Relaxed surfaces of Nb3Ge2 (P4/mbm)

Miller indices refer to the conventional cell with roughly a = 7.0 Å, c = 3.5 Å. A slab's termination, or an adsorbate's site, needn't be the most stable one. Unless it was free, the lattice is the bulk crystal's, which may come from another functional.

A (211) slab (40 Ge and 60 Nb atoms), relaxed in r2SCAN:
100
Lattice="9.8884 0 0 -4.7453 14.5637 0 0 0 26.3982" pbc="T T F"
Nb 1.633 0.587 7.797
Ge 4.415 3.378 8.141
Ge -1.758 7.089 8.115
Ge -2.888 10.637 8.15
Ge 0.841 14.353 8.106
Ge 9.255 1.919 8.317
Nb 3.454 13.945 8.416
Nb 0.824 6.586 8.458
Ge 2.012 9.134 8.513
Ge -4.098 12.805 8.451
Ge 3.253 5.542 8.608
Nb -0.992 4.544 8.714
Nb 5.952 5.638 8.711
Nb 1.579 11.811 8.692
Nb -1.403 12.987 8.705
Nb 1.627 3.304 8.802
Nb 4.184 10.685 8.774
Nb 6.593 2.143 9.093
Nb -0.726 9.419 9.12
Nb 3.855 1.244 9.67
Nb 6.474 8.526 9.705
Nb 1.021 0.287 10.387
Nb 3.567 7.567 10.391
Ge 8.225 0.681 10.633
Ge 7.057 4.239 10.597
Ge -0.277 11.533 10.578
Ge 0.9 7.946 10.651
Nb 1.501 5.306 10.823
Nb 4.076 12.591 10.802
Nb 1.22 13.821 10.844
Nb 4.328 4.143 10.896
Nb -1.391 6.567 10.86
Nb -3.018 11.424 10.901
Ge 4.703 9.958 11.127
Ge 2.143 2.689 11.181
Ge 5.79 6.409 11.196
Ge -1.513 13.687 11.216
Nb -0.601 3.051 11.272
Nb 1.954 10.323 11.26
Nb 6.412 2.09 12.022
Nb -0.91 9.376 12.016
Nb 3.585 1.14 12.832
Nb 6.152 8.419 12.816
Ge -0.263 5.093 12.874
Ge 3.43 8.728 12.935
Ge 2.31 12.366 12.874
Ge 0.857 1.442 12.965
Nb 8.502 0.086 13.174
Nb 6.911 4.942 13.211
Nb 4.056 6.155 13.199
Nb 1.201 7.367 13.187
Nb -0.39 12.223 13.224
Nb -3.261 13.436 13.199
Ge -2.633 10.867 13.433
Ge 4.682 3.581 13.463
Ge -1.513 7.216 13.524
Ge 1.057 14.506 13.524
Nb 1.96 3.891 13.582
Nb 4.527 11.169 13.566
Nb -0.866 2.933 14.382
Nb 1.701 10.219 14.376
Nb 6.158 1.986 15.139
Nb -1.175 9.258 15.127
Ge 2.322 5.9 15.202
Ge 5.969 9.62 15.217
Ge 4.88 13.186 15.182
Ge 3.41 2.351 15.272
Nb 1.242 0.885 15.497
Nb -0.385 5.742 15.539
Nb 3.784 8.166 15.502
Nb 6.611 7.003 15.575
Nb 2.147 13.052 15.554
Nb -0.709 14.281 15.596
Ge 7.213 4.363 15.747
Ge 8.389 0.776 15.82
Ge 1.055 8.07 15.802
Ge -0.113 11.628 15.765
Nb 4.545 4.742 16.007
Nb -2.797 12.022 16.011
Nb 1.638 3.783 16.693
Nb 4.257 11.065 16.728
Nb 8.838 2.89 17.278
Nb 1.519 10.166 17.305
Nb 3.929 1.625 17.624
Nb 6.485 9.005 17.596
Nb 6.533 0.498 17.706
Nb 2.16 6.671 17.687
Nb -0.784 7.765 17.684
Nb 4.77 13.885 17.693
Ge 4.859 6.767 17.79
Ge 6.1 3.175 17.886
Nb 7.288 5.723 17.94
Ge -2.424 14.067 17.947
Nb -0.087 12.928 17.982
Ge -1.143 10.39 18.081
Ge 1.111 1.672 18.248
Ge -0.018 5.22 18.283
Ge 3.697 8.931 18.257
Ge 2.526 12.519 18.293
Nb -3.409 11.722 18.601

A (211) slab (20 Ge and 30 Nb atoms), relaxed in r2SCAN with the first 17 atoms held:
50
Lattice="7.7225 0 0 -3.2927 9.324 0 0 0 25.6279" pbc="T T F"
Nb 3.607 5.364 11.267
Nb 5.454 2.985 12.037
Ge -0.271 7.39 12.12
Ge 6.06 0.319 12.192
Nb 0.569 1.775 12.429
Nb 0.769 4.878 12.442
Nb 4.798 7.997 12.416
Ge 2.8 3.231 12.665
Ge -1.884 5.484 12.737
Nb 3.406 0.566 12.82
Nb 1.96 7.51 13.591
Ge 1.375 0.212 14.444
Nb 3.807 5.131 14.361
Ge 4.413 2.465 14.516
Nb 6.444 0.818 14.74
Nb -1.078 3.921 14.752
Nb -0.877 7.024 14.765
Ge -1.677 5.303 7.336
Ge 3.076 3.02 7.384
Nb -2.061 7.893 7.683
Ge 2.871 8.175 7.743
Ge 1.38 1.219 7.838
Nb 0.425 3.747 7.942
Nb 0.48 6.88 7.926
Nb 3.961 0.372 8.016
Nb 3.517 5.493 8.352
Nb 5.247 3.265 8.932
Nb 7.115 0.838 9.635
Ge 1.373 5.242 9.826
Ge 4.359 7.524 9.88
Nb 2.38 2.699 10.118
Nb -1.292 5.834 10.083
Nb -1.077 8.979 10.069
Ge 4.482 1.116 10.364
Ge -0.25 3.323 10.425
Nb 1.768 7.729 10.501
Ge 1.216 5.345 14.982
Ge 4.189 7.632 15.059
Nb 1.756 2.686 15.237
Nb 3.578 0.346 15.979
Nb 2.047 7.351 16.529
Nb 4.783 3.129 16.878
Nb 5.071 5.99 16.936
Nb -2.552 9.185 16.939
Ge -0.348 2.346 17.112
Nb -0.031 4.923 17.179
Ge 2.711 4.785 17.336
Ge 5.768 0.472 17.518
Ge -0.506 7.529 17.51
Nb 2.183 2.215 17.838

A (221) slab (24 Ge and 36 Nb atoms), relaxed in r2SCAN:
60
Lattice="9.6875 0 0 4.8437 8.6208 0 0 0 26.8006" pbc="T T F"
Ge 7.194 2.113 7.269
Nb 5.594 4.154 7.83
Ge 3.66 5.926 8.176
Ge 10.816 5.911 8.29
Nb 12.091 8.326 8.287
Nb 4.827 1.801 8.558
Nb 9.571 1.883 8.568
Ge 2.326 0.854 8.856
Nb 2.432 3.503 8.947
Ge 7.33 5.377 9.287
Nb 5.552 7.361 9.523
Nb 8.991 7.421 9.557
Nb 7.35 2.779 10.018
Ge 8.56 0.347 10.438
Nb 4.833 4.612 10.375
Nb 9.695 4.631 10.369
Ge 6.004 0.385 10.458
Nb 12.126 6.565 10.735
Nb 4.055 1.811 11.437
Nb 10.486 1.81 11.39
Ge 2.412 4.019 11.405
Ge 7.259 8.289 11.38
Nb 7.27 5.691 12.02
Ge 6.01 3.29 12.404
Ge 8.548 3.293 12.411
Nb 4.861 7.573 12.362
Nb 9.671 7.582 12.369
Nb 7.282 0.9 12.796
Ge 12.116 6.958 13.314
Nb 4.078 4.757 13.4
Nb 10.453 4.776 13.401
Ge 2.415 2.575 13.487
Nb 2.405 0.013 14.004
Nb 4.86 1.951 14.432
Nb 9.67 1.961 14.439
Ge 5.983 6.24 14.389
Ge 8.521 6.243 14.397
Nb 7.262 3.842 14.781
Ge 7.273 1.244 15.421
Ge 12.119 5.514 15.396
Nb 10.477 7.722 15.363
Nb 13.733 7.723 15.411
Nb 2.406 2.968 16.065
Ge 3.683 0.527 16.343
Ge 1.127 0.565 16.363
Nb 4.837 4.902 16.431
Nb 9.698 4.921 16.425
Nb 7.182 6.754 16.782
Nb 5.54 2.112 17.244
Nb 8.98 2.172 17.278
Ge 7.201 4.156 17.513
Ge 7.361 0.058 17.945
Nb 12.099 6.03 17.853
Nb 4.96 7.65 18.233
Nb 9.704 7.732 18.242
Nb 2.44 1.207 18.514
Ge 3.715 3.622 18.511
Ge 10.872 3.607 18.625
Nb 8.938 5.379 18.971
Ge 7.337 7.42 19.531

A (100) slab (16 Ge and 24 Nb atoms), relaxed in r2SCAN:
40
Lattice="3.5657 0 0 0 13.7002 0 0 0 28.4802" pbc="T T F"
Nb 1.783 0.127 7.655
Ge 1.783 11.231 8.004
Ge 1.783 4.198 8.158
Nb 0 2.289 8.784
Nb 0 9.429 8.882
Nb 0 12.652 9.53
Ge 1.783 7.648 9.614
Nb 0 5.581 9.656
Ge 1.783 0.956 10.077
Nb 1.783 3.47 10.834
Nb 1.783 10.279 10.769
Ge 1.783 6 11.645
Ge 1.783 12.763 11.719
Nb 0 7.987 11.961
Nb 0 1.11 12.096
Nb 0 4.623 13.057
Nb 0 11.424 13.114
Ge 1.783 9.363 13.301
Ge 1.783 2.547 13.354
Nb 1.783 6.856 14.204
Nb 1.783 13.694 14.276
Ge 1.783 4.303 15.126
Ge 1.783 11.187 15.179
Nb 0 2.227 15.423
Nb 0 9.127 15.366
Nb 0 5.74 16.385
Nb 0 12.563 16.519
Ge 1.783 0.85 16.836
Ge 1.783 7.788 16.761
Nb 1.783 3.38 17.646
Nb 1.783 10.272 17.712
Ge 1.783 5.894 18.403
Nb 0 1.269 18.824
Ge 1.783 12.902 18.866
Nb 0 7.898 18.95
Nb 0 11.121 19.598
Nb 0 4.561 19.696
Ge 1.783 2.652 20.322
Ge 1.783 9.319 20.476
Nb 1.783 6.723 20.825

A (201) slab (20 Ge and 30 Nb atoms), relaxed in r2SCAN:
50
Lattice="6.8501 0 0 0 9.8884 0 0 0 25.9719" pbc="T T F"
Ge 5.923 2.073 7.251
Ge 4.353 7.017 7.251
Nb 4.56 4.225 7.909
Nb 5.716 9.169 7.909
Nb 3.471 1.645 8.246
Nb 6.804 6.59 8.246
Ge 0.965 0.839 8.346
Ge 2.46 5.783 8.346
Nb 1.217 3.498 8.566
Nb 2.208 8.442 8.566
Ge 6.01 4.682 9.896
Ge 4.265 9.626 9.896
Nb 5.75 1.923 10.148
Nb 4.525 6.867 10.148
Nb 3.433 4.08 10.47
Nb 6.842 9.025 10.47
Nb 2.224 1.199 10.897
Nb 1.201 6.143 10.897
Ge 0.916 3.43 11.189
Ge 2.509 8.374 11.189
Ge 4.318 2.306 12.322
Ge 5.957 7.25 12.322
Nb 5.699 4.527 12.595
Nb 4.576 9.471 12.595
Nb 0 1.683 12.986
Nb 3.425 6.628 12.986
Nb 2.274 3.784 13.377
Nb 1.151 8.728 13.377
Ge 2.532 1.061 13.65
Ge 0.893 6.005 13.65
Ge 4.341 4.881 14.783
Ge 5.934 9.825 14.783
Nb 4.626 2.168 15.075
Nb 5.649 7.112 15.075
Nb 0.008 4.231 15.502
Nb 3.417 9.175 15.502
Nb 1.1 1.444 15.824
Nb 2.325 6.388 15.824
Ge 2.585 3.629 16.076
Ge 0.84 8.573 16.076
Nb 4.642 4.813 17.406
Nb 5.633 9.757 17.406
Ge 5.886 2.528 17.626
Ge 4.39 7.472 17.626
Nb 3.379 1.721 17.726
Nb 0.046 6.666 17.726
Nb 1.134 4.086 18.063
Nb 2.291 9.031 18.063
Ge 0.928 1.294 18.721
Ge 2.497 6.238 18.721

A (111) slab (16 Ge and 24 Nb atoms), relaxed in r2SCAN:
40
Lattice="7.7225 0 0 1.6463 7.545 0 0 0 26.2661" pbc="T T F"
Ge 4.473 2.022 7.394
Ge 2.948 5.552 7.974
Nb 4.96 7.326 8.042
Nb 5.132 4.175 8.833
Nb 0.564 0.385 9.031
Ge 7.52 2.948 9.014
Nb 2.555 3.035 8.985
Nb 8.23 5.623 9.036
Nb 5.511 1.313 9.779
Ge 6.036 6.322 10.207
Ge 2.826 0.809 10.336
Nb 3.378 5.871 10.723
Ge 1.318 4.156 11.029
Nb 0.765 1.618 11.705
Nb 3.627 2.935 11.675
Nb 6.423 4.175 11.693
Nb 8.286 6.661 11.682
Ge 5.861 1.604 12.35
Nb 5.474 7.491 12.67
Ge 4.41 5.034 13.129
Ge 2.803 6.994 13.137
Nb 1.739 4.537 13.596
Ge 7.429 2.88 13.916
Nb 6.866 0.308 14.573
Nb 1.94 1.548 14.591
Nb 4.802 2.866 14.561
Nb 6.65 5.368 14.584
Ge 4.249 0.327 15.238
Nb 3.836 6.157 15.543
Ge 2.741 3.675 15.93
Ge 8.9 5.706 16.059
Nb 7.778 3.171 16.487
Nb 5.003 4.098 17.235
Nb 6.706 6.405 17.23
Nb 3.012 1.448 17.281
Ge 5.77 1.535 17.253
Nb 0.435 0.308 17.433
Nb 2.253 4.702 18.224
Ge 4.266 6.476 18.292
Ge 1.094 2.462 18.872
